Relaxed surfaces of Zn2SnO4 (P4122)

Miller indices refer to the conventional cell with roughly a = 6.1 Å, c = 8.7 Å. A slab's termination, or an adsorbate's site, needn't be the most stable one. Unless it was free, the lattice is the bulk crystal's, which may come from another functional.

A (100) slab (32 O, 8 Sn and 16 Zn atoms), relaxed in r2SCAN:
56
Lattice="6.1337 0 0 0 8.6145 0 0 0 26.5474" pbc="T T F"
O 1.456 6.32 7.126
O 4.672 6.45 7.128
Zn 6.069 5.154 7.441
Zn 0.06 7.614 7.439
Sn 3.064 6.385 8.416
O 0.136 0.37 8.657
O 5.991 3.784 8.657
O 3.147 4.318 8.711
O 2.979 8.451 8.711
Zn 4.524 0.784 9.21
Zn 1.602 3.371 9.212
O 4.505 6.285 10.002
O 1.622 6.484 10.002
Sn 4.653 4.268 10.154
Sn 1.474 8.501 10.154
O 1.612 1.957 10.469
O 4.517 2.198 10.468
O 6.081 4.192 11.629
Zn 1.559 5.37 11.636
Zn 4.57 7.399 11.637
O 0.049 8.577 11.631
O 2.954 0.008 11.697
O 3.174 4.146 11.697
Zn 6.132 2.078 11.895
Sn 3.065 2.077 11.963
O 1.528 1.993 13.272
O 4.604 2.161 13.272
Zn 4.827 4.231 13.274
O 4.606 6.3 13.275
O 1.53 6.468 13.276
Zn 1.307 8.538 13.273
Sn 3.068 6.384 14.584
Zn 0.001 6.385 14.653
O 3.18 4.315 14.85
Zn 4.575 1.063 14.911
Zn 1.563 3.092 14.911
O 6.085 4.27 14.917
O 0.053 8.499 14.918
O 2.959 8.453 14.85
O 4.521 6.264 16.078
O 1.617 6.505 16.079
Sn 4.66 4.194 16.394
Sn 1.481 8.575 16.394
O 1.629 1.978 16.545
O 4.511 2.177 16.545
Zn 1.61 5.091 17.337
Zn 4.531 7.679 17.335
O 2.987 0.011 17.837
O 3.154 4.144 17.837
O 5.998 4.677 17.89
O 0.143 8.091 17.89
Sn 3.07 2.078 18.131
Zn 0.064 0.847 19.106
Zn 6.074 3.307 19.108
O 4.678 2.012 19.421
O 1.461 2.143 19.42

A (100) slab (32 O, 8 Sn and 16 Zn atoms), relaxed in r2SCAN:
56
Lattice="6.1337 0 0 0 8.6145 0 0 0 26.6733" pbc="T T F"
O 4.388 2.376 7.122
Zn 4.509 4.149 7.274
O 4.44 6.101 7.31
Zn 4.576 1.125 8.44
Zn 5.971 6.521 8.631
O 6.044 8.46 8.746
O 6.037 4.469 8.803
Sn 3.158 6.535 8.77
O 2.928 8.507 8.766
O 3.074 4.462 8.937
Zn 1.464 3.497 9.173
O 1.514 6.539 10.028
Sn 1.354 0.03 10.118
Sn 4.665 4.285 10.334
O 4.541 6.357 10.261
O 1.547 2.058 10.399
O 4.551 2.246 10.438
O 0.071 0.042 11.733
O 2.874 0.061 11.704
O 3.163 4.194 11.805
O 6.075 4.239 11.793
Zn 1.541 5.385 11.773
Zn 4.56 7.588 11.842
Sn 3.067 2.104 11.898
Zn 6.109 2.113 11.974
O 1.561 2.083 13.258
O 4.555 2.181 13.296
Zn 1.39 8.57 13.272
Zn 4.744 4.263 13.401
O 4.573 6.39 13.415
O 1.579 6.488 13.377
Zn 0.024 6.42 14.7
Zn 1.574 3.281 14.832
Sn 3.067 6.411 14.775
Zn 4.592 1.078 14.9
O 6.062 4.349 14.941
O 0.058 8.546 14.88
O 2.97 8.502 14.869
O 3.259 4.368 14.969
O 1.583 6.553 16.236
O 4.587 6.366 16.274
Sn 1.469 8.593 16.34
O 1.593 2.05 16.412
O 4.619 2.231 16.645
Sn 4.78 4.337 16.555
Zn 4.669 7.804 17.5
O 3.06 0.155 17.736
O 0.096 0.162 17.871
Sn 2.976 2.228 17.904
O 0.09 4.153 17.927
O 3.206 4.2 17.907
Zn 0.163 2.214 18.043
Zn 1.557 5.433 18.233
O 1.693 1.794 19.364
Zn 1.624 8.457 19.399
O 1.746 6.684 19.552

A (001) slab (64 O, 16 Sn and 32 Zn atoms), relaxed in r2SCAN:
112
Lattice="8.6743 0 0 0 8.6743 0 0 0 31.509" pbc="T T F"
O 7.788 1.354 7.62
Zn 6.474 0.198 7.845
O 3.125 0.902 8.072
O 7.371 5.275 8.102
Zn 1.097 1.046 8.196
O 5.534 3.197 8.166
O 3.474 5.665 8.24
O 1.104 7.69 8.172
O 0.881 3.11 8.321
Sn 7.526 3.29 8.27
Zn 5.362 5.204 8.281
Sn 3.09 7.602 8.333
O 5.288 7.62 8.303
Zn 8.624 6.432 9.12
Zn 4.252 2.11 9.159
O 7.694 3.098 10.331
Sn 1.17 3.199 10.324
Zn 3.354 5.301 10.282
O 7.511 7.682 10.311
O 5.525 0.953 10.436
O 1.059 1.156 10.355
O 3.199 3.274 10.387
O 1.128 5.302 10.41
O 5.408 5.492 10.382
O 3.393 7.55 10.368
Sn 5.483 7.504 10.417
Zn 7.777 0.999 10.57
Zn 2.187 0.012 11.481
Zn 6.541 4.314 11.463
O 1.149 3.392 12.41
O 3.176 5.406 12.444
Sn 5.475 1.163 12.523
Zn 3.356 3.377 12.5
Sn 1.148 5.499 12.484
O 5.511 7.725 12.47
O 7.512 1.049 12.56
O 3.38 1.16 12.613
O 5.392 3.185 12.591
O 7.712 5.503 12.6
O 1.031 7.528 12.576
Zn 7.674 7.679 12.562
Zn 0.029 2.227 13.615
Zn 4.322 6.521 13.598
O 5.286 1.151 14.597
O 3.266 3.19 14.62
O 0.956 5.484 14.569
O 1.157 1.062 14.733
Sn 3.185 1.161 14.682
Zn 5.302 3.367 14.681
O 5.494 5.402 14.727
Sn 7.528 5.486 14.681
O 7.614 7.514 14.653
Zn 0.981 7.689 14.68
O 7.53 3.386 14.76
O 3.187 7.722 14.757
Zn 2.126 4.34 15.747
Zn 6.464 8.671 15.762
O 3.193 0.951 16.749
Zn 0.965 0.97 16.828
Sn 7.522 3.176 16.826
O 5.494 3.276 16.776
Zn 5.318 5.322 16.829
O 7.524 5.289 16.752
Sn 3.191 7.525 16.828
O 1.157 7.61 16.782
O 7.603 1.147 16.889
O 0.949 3.186 16.912
O 3.277 5.497 16.856
O 5.293 7.527 16.94
Zn 4.367 2.11 17.894
Zn 8.659 6.491 17.911
O 1.055 1.152 18.918
O 7.718 3.177 18.896
O 3.175 3.288 18.949
Zn 3.337 5.332 18.947
O 5.368 5.484 18.933
O 3.375 7.509 18.909
Zn 7.693 0.96 19.009
Sn 1.138 3.174 18.986
O 1.174 5.287 19.039
Sn 5.485 7.512 19.025
O 5.486 0.945 19.099
O 7.513 7.605 19.065
Zn 2.204 0.023 20.046
Zn 6.524 4.325 20.028
Zn 3.44 3.338 20.939
O 7.536 1.063 21.122
O 1.188 3.384 21.073
Sn 1.146 5.507 21.092
O 7.73 5.462 21.141
O 1.071 7.52 21.127
O 5.466 7.71 21.099
Sn 5.507 1.139 21.185
O 3.357 1.239 21.178
O 5.396 3.181 21.154
O 3.174 5.329 21.198
Zn 7.691 7.71 21.227
Zn 8.589 2.227 22.35
Zn 4.287 6.579 22.389
Sn 3.189 1.048 23.239
O 5.218 1.228 23.188
O 0.951 5.392 23.206
Sn 7.427 5.409 23.176
Zn 1.025 7.808 23.228
O 1.197 1.14 23.343
Zn 5.434 3.291 23.313
O 5.441 5.321 23.337
O 7.811 7.346 23.269
O 7.463 3.436 23.437
O 3.033 7.737 23.407
Zn 2.137 4.139 23.664
O 3.451 2.983 23.889

A (110) slab (48 O, 12 Sn and 24 Zn atoms), relaxed in r2SCAN:
84
Lattice="8.6145 0 0 0 8.6743 0 0 0 27.2915" pbc="T T F"
O 2.401 7.89 7.686
Zn 1.121 6.67 7.86
O 0.172 1.144 8.104
O 6.37 7.439 8.122
Zn 0.011 3.19 8.196
O 2.027 3.206 8.153
Zn 6.335 5.429 8.213
O 4.291 5.598 8.154
O 6.682 3.506 8.267
O 8.59 5.384 8.287
O 4.157 0.928 8.377
Sn 2.145 1.232 8.369
Sn 4.397 7.577 8.363
Zn 7.528 0.032 9.134
Zn 3.221 4.353 9.216
Sn 6.437 3.196 10.234
O 0.131 7.506 10.323
O 2.188 1.04 10.385
O 6.419 1.164 10.363
O 8.525 3.384 10.398
O 6.539 5.326 10.398
Sn 8.591 5.459 10.372
O 4.17 7.609 10.381
Zn 4.324 1.012 10.476
O 4.375 3.22 10.477
O 2.054 5.505 10.516
Zn 2.176 7.746 10.688
Zn 1.056 2.201 11.514
Zn 5.359 6.487 11.506
Zn 6.477 1.012 12.413
O 6.364 3.174 12.386
Zn 8.588 7.701 12.438
O 4.35 1.165 12.528
O 0.08 5.504 12.463
Sn 4.306 3.198 12.597
O 2.235 3.378 12.63
O 4.201 5.299 12.626
Sn 2.144 5.471 12.65
O 2.072 7.51 12.643
O 6.515 7.646 12.606
O 8.563 1.047 12.653
Zn 7.53 4.289 13.582
Zn 3.223 0.048 13.709
O 4.256 3.29 14.638
O 6.379 5.502 14.648
Sn 6.451 7.541 14.642
O 6.542 0.959 14.661
Sn 8.613 1.139 14.694
O 2.208 5.366 14.686
O 8.509 7.713 14.666
O 0.043 3.173 14.763
O 4.387 7.508 14.828
O 2.057 1.163 14.905
Zn 2.169 3.325 14.878
Zn 4.281 5.311 14.854
Zn 5.363 2.136 15.778
Zn 1.052 6.524 15.786
Zn 6.483 5.266 16.603
O 0.068 1.117 16.814
Zn 0.016 3.325 16.815
O 6.362 7.506 16.775
O 4.217 0.953 16.893
O 2.111 3.173 16.928
O 6.495 3.297 16.906
O 8.477 5.402 16.911
Sn 4.284 7.553 16.919
O 2.231 7.685 16.893
O 4.438 5.506 16.969
Sn 2.129 1.142 17.058
Zn 7.528 8.659 18.075
Zn 3.22 4.305 18.157
Sn 6.452 3.105 18.922
O 8.464 3.409 18.915
Sn 0.09 5.435 18.929
O 2.375 0.831 19.025
O 4.283 7.627 19.005
Zn 4.318 1.148 19.095
O 6.334 1.131 19.138
O 8.598 7.414 19.138
Zn 2.028 7.583 19.079
O 4.48 3.193 19.187
O 2.063 5.572 19.17
Zn 5.428 6.342 19.432
O 6.708 5.121 19.605

A (210) slab (64 O, 16 Sn and 32 Zn atoms), relaxed in r2SCAN:
112
Lattice="8.6145 0 0 0 13.7153 0 0 0 26.4812" pbc="T T F"
O 6.211 12.333 7.113
Zn 6.441 0.441 7.491
O 4.532 0.919 7.744
O 8.192 1.075 7.947
O 6.279 3.329 8.226
O 6.254 9.568 8.424
Sn 4.405 2.709 8.587
O 2.363 2.894 8.57
Zn 4.382 9.572 8.584
Zn 8.175 2.89 8.732
Zn 3.638 13.301 8.765
O 0.155 4.787 8.911
Sn 6.5 11.551 8.852
O 4.177 4.728 9.127
O 8.544 11.75 9.121
Zn 6.218 4.983 9.175
O 4.243 11.49 9.172
Sn 2.131 4.792 9.293
Sn 8.578 0.049 9.654
O 2.01 6.754 9.665
Zn 0.052 6.708 9.8
O 6.513 13.47 9.803
O 6.639 6.73 9.873
O 2.089 13.692 9.899
Zn 6.499 8.764 10.209
Zn 0.732 10.484 10.273
O 4.159 8.948 10.388
O 0.134 1.922 10.468
O 4.274 2.058 10.508
O 8.557 8.764 10.48
Zn 2.153 2.085 10.588
O 6.338 10.855 10.948
Zn 3.107 7.453 11.129
Zn 5.444 0.615 11.203
O 2.219 4.101 11.205
O 6.225 4.258 11.244
Sn 4.294 10.86 11.205
O 2.221 11.058 11.329
Zn 4.227 3.919 11.387
O 0.091 13.097 11.717
O 4.204 12.858 11.84
Sn 6.391 6.157 11.866
O 8.485 6.269 11.892
Sn 2.141 13.08 11.944
O 4.311 6.124 12.023
Zn 8.594 1.531 12.422
O 6.488 8.16 12.365
Zn 7.448 11.705 12.446
O 2.082 1.306 12.535
Sn 8.564 8.283 12.475
O 6.532 1.376 12.641
Zn 1.042 4.807 12.599
O 2.008 8.21 12.637
Zn 6.452 3.362 13.048
O 0.013 10.218 13.09
O 4.218 10.319 13.154
O 8.526 3.396 13.327
O 4.32 3.497 13.391
Zn 2.144 10.354 13.433
O 6.315 5.505 13.844
O 2.225 12.339 13.84
Zn 5.349 8.908 13.882
O 6.389 12.409 13.946
Zn 3.141 2.011 14.035
Sn 4.257 5.433 14.006
O 2.181 5.555 14.116
Zn 4.287 12.185 14.059
Sn 6.448 0.635 14.537
O 0.004 7.591 14.458
O 8.511 0.857 14.641
O 4.178 7.447 14.589
Sn 2.083 7.559 14.615
O 4.399 0.618 14.764
Zn 8.534 9.797 15.094
O 6.528 2.657 15.153
O 1.918 9.457 15.238
Sn 8.602 2.855 15.276
O 6.526 9.614 15.276
Zn 1.137 13.1 15.278
Zn 7.414 6.262 15.353
O 2.031 2.861 15.534
Zn 6.461 11.63 15.894
O 4.249 4.952 16.002
O 8.582 11.657 15.973
O 4.441 11.793 16.013
O 8.466 4.767 16.093
Zn 5.04 3.231 16.209
Zn 2.192 4.951 16.272
O 6.396 0.024 16.582
O 2.331 6.986 16.608
O 2.206 0.246 16.678
Zn 4.359 7.008 16.681
O 6.318 6.961 16.817
Sn 4.271 13.667 16.828
Sn 6.438 8.923 17.188
O 8.55 2.225 17.309
Zn 1.911 8.733 17.307
O 4.237 1.965 17.361
O 8.485 8.987 17.354
Sn 2.193 2.165 17.63
O 4.463 8.928 17.57
Zn 7.946 0.415 17.717
Zn 3.868 10.825 17.749
Zn 0.074 4.144 17.897
O 6.67 10.821 17.911
Sn 0.098 11.007 17.894
O 1.947 4.147 18.057
O 1.971 10.386 18.256
O 3.884 12.64 18.535
O 0.225 12.797 18.737
Zn 2.133 13.274 18.99
O 1.903 1.382 19.368
